Relaxed point defects in Ca15S12Sb4As2Mg6 (P3)

Each is one defect in a periodic cell, named by the atoms that it adds and removes. Nearby atoms may have rearranged, and its site needn't be the most stable one. Unless it was free, the lattice is the bulk crystal's, which may come from another functional.

One S vacancy (As6Ca45Mg18S35Sb12, net moment 1 μB), relaxed in r2SCAN+rVV10:
116
Lattice="-11.9523 -6.9007 0 23.9047 0 0 11.9523 6.9007 17.8729" pbc="T T T"
Ca 1.999 -3.362 0.086
Ca 9.977 -3.36 0.052
Ca 17.952 -3.34 0.055
S -9.848 -5.907 1.449
S 12.064 -2.352 1.446
S 15.922 -2.331 1.449
S -1.883 -5.897 1.453
S 6.08 -5.912 1.465
S -5.848 -5.764 1.461
S 2.115 -5.771 1.48
S 10.086 -5.765 1.47
S -3.869 -2.343 1.455
S -0.025 -2.321 1.46
S 4.09 -2.347 1.463
S 7.959 -2.335 1.46
Ca -7.885 -4.668 3.157
Ca -3.879 -4.672 3.195
Ca 0.061 -4.666 3.177
Ca 4.087 -4.68 3.205
Ca 8.036 -4.673 3.171
Ca 12.067 -4.68 3.176
Ca -1.919 -1.183 3.203
Ca 2.056 -1.219 3.188
Ca 6.062 -1.194 3.187
Ca 10.024 -1.216 3.184
Ca 14.026 -1.19 3.187
Ca 17.998 -1.214 3.209
S 2.06 -3.53 4.75
S 14.052 -3.514 4.745
S -5.906 -3.535 4.759
S -1.899 -3.501 4.763
S 6.08 -3.506 4.761
S 10.046 -3.549 4.765
S 4.079 -0.058 4.75
S 8.046 -0.067 4.79
S 12.01 -0.059 4.755
S 16.015 -0.066 4.802
S 0.08 -0.042 4.801
S 19.997 -0.022 4.783
Ca 12.032 -2.363 6.381
Ca -3.92 -2.337 6.446
Ca 2.128 1.065 6.398
Ca 4.076 -2.365 6.452
Ca 8.091 -2.354 6.486
Ca 0.116 -2.32 6.485
Ca 16.052 -2.331 6.515
Ca 6.075 1.021 6.523
Ca 13.997 1.008 6.482
Ca 9.97 1.112 6.503
Ca 17.968 1.131 6.525
Ca 21.979 1.058 6.511
S -1.902 -1.295 8.04
S 10.2 -1.168 8.01
S 15.82 2.292 8.005
S 13.966 -1.48 8.08
S 6.103 -1.429 8.144
S 2.183 -1.101 8.051
S 18.122 -1.096 8.074
S 4.02 2.215 8.097
S 12.002 2.24 8.083
S 7.91 2.325 8.055
S 20.033 2.303 8.177
Ca 13.859 3.646 9.632
Ca 29.796 3.665 9.633
Ca 4.371 -0.082 9.703
Ca 12.338 -0.077 9.687
Ca 20.366 0.014 9.738
Ca 25.588 3.008 9.675
Ca 9.847 3.243 9.653
Ca 17.64 2.969 9.786
Ca 9.063 -2.445 10.038
Sb 23.787 0.159 11.308
Sb 7.791 0.125 11.431
Sb 15.783 0.156 11.363
As 11.752 -2.203 11.743
As 3.831 -2.223 11.805
As 19.829 -2.222 11.781
As 27.765 2.44 11.848
As 11.852 2.439 11.876
As 19.734 2.426 11.941
Mg 22.414 2.395 12.429
Mg 26.394 4.759 12.445
Mg 2.527 0.135 12.473
Mg 18.431 0.073 12.484
Mg 10.499 0.174 12.501
Mg 10.523 4.755 12.495
Mg 6.504 2.412 12.557
Mg 14.479 2.382 12.568
Mg 18.365 4.735 12.572
Mg 23.795 0.154 14.139
Mg 7.856 0.072 14.223
Mg 15.816 0.091 14.174
Mg 15.733 4.704 14.534
Mg 23.709 4.691 14.472
Mg 31.756 4.687 14.502
Mg 19.755 2.439 14.623
Mg 11.839 2.463 14.585
Mg 27.754 2.479 14.558
Sb 2.378 0.145 15.414
Sb 10.358 0.121 15.429
Sb 18.311 0.059 15.431
Sb 6.621 2.25 15.412
Sb 14.595 2.237 15.448
Sb 22.523 2.255 15.389
Sb 10.535 4.932 15.427
Sb 26.394 4.914 15.414
Sb 18.426 4.916 15.481
Ca 0.048 -0.03 17.613
Ca 8.021 -0.037 17.636
Ca 15.979 -0.044 17.622
Ca 16.249 6.808 17.691
Ca 24.222 6.812 17.699
Ca 32.179 6.822 17.706
Ca 9.958 3.216 17.778
Ca 17.911 3.201 17.818
Ca 25.898 3.203 17.776
